Relaxed structures: Fm-3m CdF2(111) on Pm-3m KHgF3(100)

5 cells of CdF2(111) on 3 of KHgF3(100), with [1-21] along [011]; the film is strained by +0.6% and −3.2% in the plane and +1.9% along its normal. The learned potential PET-MAD placed the film on the substrate, for up to three pairs of terminations. DFT then relaxed up to 6 Å on each side of the interface, with the rest of the substrate held and the rest of the film rigid, and the same atoms of each slab alone.

The interface (30 Cd, 105 F, 15 Hg and 15 K atoms), relaxed in r2SCAN+rVV10:
165
Lattice="4.5102 4.5102 0 -9.0205 4.5102 0 0 0 53.76" pbc="T T F"
F -2.383 2.967 7.161
F 2.127 2.967 7.161
F -2.383 7.477 7.161
K -4.629 4.198 7.522
K -0.118 4.198 7.522
K -4.629 8.708 7.522
F -0.188 1.912 8.917
F -4.698 6.422 8.917
F -0.188 6.422 8.917
Hg -2.447 2.162 9.235
Hg 2.063 2.162 9.235
Hg -2.447 6.672 9.235
F -7.265 4.448 9.763
F -2.755 4.448 9.763
F 1.755 4.448 9.763
F -1.782 2.24 11.407
F -6.292 6.75 11.407
F -1.782 6.75 11.407
K -4.793 4.516 11.566
K -0.283 4.516 11.566
K 4.227 4.515 11.566
F -4.51 2.255 13.634
Hg -2.255 2.255 13.634
F 0 2.255 13.634
Hg 2.255 2.255 13.634
F -6.765 4.51 13.634
F -2.255 4.51 13.634
F 2.255 4.51 13.634
F -4.51 6.765 13.634
Hg -2.255 6.765 13.634
K 0 0 15.889
F -2.255 2.255 15.889
F 2.255 2.255 15.889
K -4.51 4.51 15.889
K 0 4.51 15.889
F -2.255 6.765 15.889
F -4.51 2.255 18.145
Hg -2.255 2.255 18.145
F 0 2.255 18.145
Hg 2.255 2.255 18.145
F -6.765 4.51 18.145
F -2.255 4.51 18.145
F 2.255 4.51 18.145
F -4.51 6.765 18.145
Hg -2.255 6.765 18.145
K 0 0 20.4
F -2.255 2.255 20.4
F 2.255 2.255 20.4
K -4.51 4.51 20.4
K 0 4.51 20.4
F -2.255 6.765 20.4
F -4.51 2.255 22.655
Hg -2.255 2.255 22.655
F 0 2.255 22.655
Hg 2.255 2.255 22.655
F -6.765 4.51 22.655
F -2.255 4.51 22.655
F 2.255 4.51 22.655
F -4.51 6.765 22.655
Hg -2.255 6.765 22.655
K -4.431 8.878 24.532
F 1.55 1.969 24.826
K 0.122 4.316 24.792
F -2.064 7.432 24.826
F -2.048 2.838 24.874
K -4.326 4.261 24.913
F -4.491 6.65 26.076
F 2.448 4.414 26.154
F 0.127 6.404 26.518
Hg -6.617 6.715 26.825
Hg -2.221 6.692 26.887
Hg -2.23 2.087 27.001
F -0.029 2.355 27.413
F -6.365 4.37 27.434
F -2.612 4.573 27.364
F -3.398 7.115 28.931
F 2.867 5.318 28.976
F -6.828 6.468 29.04
F -4.237 3.395 29.113
F -0.578 4.518 29.112
Cd -0.02 2.413 29.72
Cd -6.299 4.155 29.714
Cd -2.745 4.965 29.726
Cd -5.358 7.84 29.94
Cd 0.826 5.931 29.97
F -8.367 4.856 30.487
F -2.086 2.904 30.622
F -4.819 5.658 30.594
F -1.356 6.565 30.634
F 1.525 3.857 30.719
F -6.383 4.161 32.132
F -0.031 2.3 32.16
F -2.77 4.975 32.159
F 0.821 5.954 32.226
F -5.389 7.77 32.193
Cd -2.136 2.93 32.973
Cd 1.455 3.829 32.998
Cd -8.428 4.768 32.975
Cd -4.835 5.617 32.951
Cd -1.29 6.545 32.958
F -1.536 0.832 33.763
F -4.272 3.538 33.769
F -0.645 4.437 33.771
F -6.92 6.265 33.764
F -3.339 7.146 33.766
F -2.175 2.907 35.313
F 1.434 3.809 35.313
F -8.489 4.712 35.313
F -4.881 5.614 35.313
F -1.272 6.516 35.313
Cd -1.566 0.81 36.115
Cd -4.272 3.516 36.115
Cd -0.664 4.418 36.115
Cd -6.979 6.223 36.115
Cd -3.37 7.125 36.115
F -0.055 2.32 36.916
F -6.369 4.125 36.916
F -2.761 5.027 36.916
F 0.847 5.929 36.916
F -5.467 7.733 36.916
F -1.573 0.803 38.477
F -4.279 3.509 38.477
F -0.671 4.411 38.477
F -6.985 6.215 38.477
F -3.377 7.117 38.477
Cd -0.063 2.314 39.279
Cd -6.377 4.118 39.279
Cd -2.769 5.02 39.279
Cd 0.839 5.922 39.279
Cd -5.475 7.726 39.279
F -2.16 2.922 40.081
F 1.449 3.824 40.081
F -8.474 4.726 40.081
F -4.866 5.628 40.081
F -1.258 6.53 40.081
F -0.091 2.286 41.625
F -6.405 4.09 41.625
F -2.797 4.993 41.625
F 0.811 5.895 41.625
F -5.503 7.699 41.625
Cd -2.191 2.893 42.433
Cd 1.417 3.795 42.433
Cd -8.506 4.697 42.433
Cd -4.897 5.599 42.433
Cd -1.289 6.501 42.433
F -1.582 0.795 43.219
F -4.288 3.502 43.219
F -0.68 4.403 43.219
F -6.994 6.208 43.219
F -3.386 7.11 43.219
F -2.213 2.867 44.766
F 1.395 3.769 44.766
F -8.527 4.671 44.766
F -4.919 5.573 44.766
F -1.311 6.475 44.766
Cd -4.316 3.47 45.585
Cd -0.707 4.372 45.585
Cd 2.901 5.274 45.585
Cd -7.022 6.176 45.585
Cd -3.413 7.078 45.585
F -0.113 2.262 46.401
F -6.427 4.066 46.401
F -2.819 4.968 46.401
F 0.789 5.87 46.401
F -5.525 7.674 46.401

The strained slab of Fm-3m CdF2(111) alone (30 Cd and 60 F atoms), relaxed in r2SCAN+rVV10:
90
Lattice="4.5102 4.5102 0 -9.0205 4.5102 0 0 0 30.72" pbc="T T F"
F -1.539 0.967 6.671
F -4.245 3.672 6.671
F -0.637 4.575 6.671
F -6.951 6.379 6.673
F -3.342 7.281 6.671
Cd -0.043 2.463 7.483
Cd -6.356 4.267 7.484
Cd -2.748 5.169 7.484
Cd 0.86 6.07 7.484
Cd -5.454 7.876 7.484
F -2.143 3.068 8.281
F 1.465 3.969 8.281
F -8.457 4.873 8.281
F -4.849 5.775 8.281
F -1.241 6.676 8.281
F -0.072 2.432 9.831
F -6.387 4.237 9.831
F -2.778 5.139 9.831
F 0.829 6.041 9.831
F -5.485 7.845 9.831
Cd -2.173 3.038 10.631
Cd 1.435 3.94 10.631
Cd -8.488 4.842 10.631
Cd -4.879 5.745 10.631
Cd -1.271 6.647 10.631
F -1.568 0.938 11.428
F -4.273 3.645 11.429
F -0.665 4.546 11.429
F -6.979 6.35 11.428
F -3.371 7.252 11.428
F -2.205 3.008 12.976
F 1.403 3.91 12.976
F -8.519 4.812 12.976
F -4.911 5.715 12.976
F -1.303 6.616 12.976
Cd -1.597 0.911 13.778
Cd -4.303 3.617 13.778
Cd -0.695 4.519 13.778
Cd -7.009 6.324 13.778
Cd -3.401 7.226 13.778
F -0.085 2.421 14.579
F -6.399 4.226 14.579
F -2.791 5.128 14.579
F 0.817 6.03 14.579
F -5.497 7.834 14.579
F -1.603 0.904 16.14
F -4.309 3.61 16.14
F -0.701 4.512 16.14
F -7.016 6.316 16.14
F -3.408 7.218 16.14
Cd -0.093 2.415 16.942
Cd -6.407 4.219 16.942
Cd -2.799 5.121 16.942
Cd 0.809 6.023 16.942
Cd -5.505 7.827 16.942
F -2.19 3.023 17.743
F 1.418 3.925 17.743
F -8.504 4.827 17.743
F -4.896 5.729 17.743
F -1.288 6.631 17.743
F -0.121 2.387 19.288
F -6.435 4.191 19.288
F -2.827 5.094 19.288
F 0.781 5.996 19.288
F -5.533 7.8 19.288
Cd -2.221 2.994 20.096
Cd 1.387 3.896 20.096
Cd -8.536 4.798 20.096
Cd -4.928 5.7 20.096
Cd -1.319 6.602 20.096
F -1.612 0.896 20.881
F -4.318 3.603 20.881
F -0.71 4.504 20.881
F -7.024 6.309 20.881
F -3.416 7.211 20.881
F -2.244 2.968 22.428
F 1.365 3.87 22.428
F -8.558 4.772 22.428
F -4.95 5.674 22.428
F -1.341 6.576 22.428
Cd -1.64 0.865 23.247
Cd -4.346 3.571 23.247
Cd -0.738 4.473 23.247
Cd -7.052 6.277 23.247
Cd -3.444 7.179 23.247
F -0.143 2.363 24.063
F -6.457 4.167 24.063
F -2.849 5.069 24.063
F 0.759 5.971 24.063
F -5.555 7.775 24.063

The interface (30 Cd, 105 F, 15 Hg and 15 K atoms), relaxed in r2SCAN+rVV10:
165
Lattice="4.5102 4.5102 0 -9.0205 4.5102 0 0 0 53.76" pbc="T T F"
Hg -2.267 2.246 7.376
Hg 2.244 2.246 7.376
Hg -2.267 6.756 7.376
F -0.011 2.241 7.507
F -6.78 4.5 7.484
F -2.27 4.5 7.484
F 2.241 4.499 7.484
F -4.521 6.751 7.507
F -0.011 6.752 7.507
K -4.516 4.496 9.529
K -0.006 4.496 9.529
K -4.516 9.007 9.529
F -2.257 2.251 9.655
F -6.768 6.761 9.655
F -2.257 6.761 9.655
F -4.51 2.255 11.9
Hg -2.255 2.255 11.9
F 0 2.255 11.9
Hg 2.255 2.255 11.9
F -6.765 4.51 11.9
F -2.255 4.51 11.9
F 2.255 4.51 11.9
F -4.51 6.765 11.9
Hg -2.255 6.765 11.9
K 0 0 14.155
F -2.255 2.255 14.155
F 2.255 2.255 14.155
K -4.51 4.51 14.155
K 0 4.51 14.155
F -2.255 6.765 14.155
F -4.51 2.255 16.41
Hg -2.255 2.255 16.41
F 0 2.255 16.41
Hg 2.255 2.255 16.41
F -6.765 4.51 16.41
F -2.255 4.51 16.41
F 2.255 4.51 16.41
F -4.51 6.765 16.41
Hg -2.255 6.765 16.41
K 0 0 18.665
F -2.255 2.255 18.665
F 2.255 2.255 18.665
K -4.51 4.51 18.665
K 0 4.51 18.665
F -2.255 6.765 18.665
F -4.51 2.255 20.92
Hg -2.255 2.255 20.92
F 0 2.255 20.92
Hg 2.255 2.255 20.92
F -6.765 4.51 20.92
F -2.255 4.51 20.92
F 2.255 4.51 20.92
F -4.51 6.765 20.92
Hg -2.255 6.765 20.92
K 0.087 0.188 22.953
K 0.074 4.311 22.956
K -4.626 4.562 22.979
F -1.742 2.392 23.066
F -6.713 6.326 23.169
F -2.692 7.129 23.158
F -0.014 6.55 24.512
F 2.378 4.464 24.61
F -2.507 4.49 24.992
Hg -2.355 2.148 25.195
F 0.027 2.203 25.199
Hg -2.222 6.753 25.326
Hg 2.286 2.287 25.437
F -6.762 4.522 25.641
F -4.49 6.69 25.723
K -0.245 4.33 26.808
K -0.199 0.117 26.862
K -4.371 4.277 26.913
F -2.092 2.607 27.32
F -1.175 6.59 27.306
F 2.036 3.483 27.364
F 0.24 1.877 28.857
F -2.692 4.843 28.908
F -6.141 4.149 28.966
F 0.973 5.591 28.969
F -4.917 7.452 28.96
Cd -1.994 2.589 29.64
Cd 1.7 3.516 29.627
Cd -1.079 6.306 29.63
Cd -8.162 4.503 29.959
Cd -4.598 5.453 29.964
F -0.503 4.056 30.405
F -4.078 3.27 30.526
F 3.179 5.018 30.523
F -6.687 6.103 30.669
F -2.998 6.931 30.686
F -1.972 2.602 32.07
F 1.611 3.575 32.101
F -1.002 6.188 32.099
F -8.263 4.475 32.209
F -4.632 5.352 32.214
Cd -4.037 3.201 32.908
Cd -0.457 4.124 32.855
Cd 3.126 5.052 32.912
Cd -6.768 5.998 32.978
Cd -3.094 6.84 32.98
F 0.134 2.056 33.72
F -6.123 3.844 33.725
F -2.527 4.723 33.719
F 1.06 5.645 33.744
F -5.245 7.472 33.724
F -4.081 3.209 35.278
F -0.473 4.111 35.278
F 3.135 5.013 35.278
F -6.787 5.915 35.278
F -3.179 6.817 35.278
Cd 0.135 2.014 36.08
Cd -6.179 3.818 36.08
Cd -2.571 4.72 36.08
Cd 1.037 5.622 36.08
Cd -5.277 7.426 36.08
F -1.962 2.622 36.881
F 1.646 3.524 36.881
F -8.276 4.426 36.881
F -4.668 5.328 36.881
F -1.06 6.231 36.881
F 0.128 2.006 38.442
F -6.186 3.811 38.442
F -2.578 4.713 38.442
F 1.03 5.615 38.442
F -5.284 7.419 38.442
Cd -1.97 2.615 39.245
Cd 1.639 3.518 39.245
Cd -8.284 4.42 39.245
Cd -4.676 5.322 39.245
Cd -1.068 6.224 39.245
F -4.067 3.224 40.046
F -0.458 4.126 40.046
F 3.15 5.028 40.046
F -6.773 5.93 40.046
F -3.165 6.832 40.046
F -1.998 2.588 41.59
F 1.611 3.49 41.59
F -8.312 4.392 41.59
F -4.704 5.294 41.59
F -1.096 6.197 41.59
Cd -4.098 3.195 42.398
Cd -0.49 4.097 42.398
Cd 3.118 4.999 42.398
Cd -6.804 5.901 42.398
Cd -3.196 6.803 42.398
F 0.119 1.999 43.184
F -6.195 3.803 43.184
F -2.587 4.705 43.184
F 1.022 5.607 43.184
F -5.293 7.412 43.184
F -4.12 3.169 44.731
F -0.512 4.071 44.731
F 3.096 4.973 44.731
F -6.826 5.875 44.731
F -3.218 6.777 44.731
Cd 0.092 1.968 45.55
Cd -6.222 3.772 45.55
Cd -2.614 4.674 45.55
Cd 0.994 5.576 45.55
Cd -5.32 7.38 45.55
F -2.02 2.563 46.365
F 1.589 3.465 46.365
F -8.334 4.367 46.365
F -4.726 5.27 46.365
F -1.117 6.172 46.365
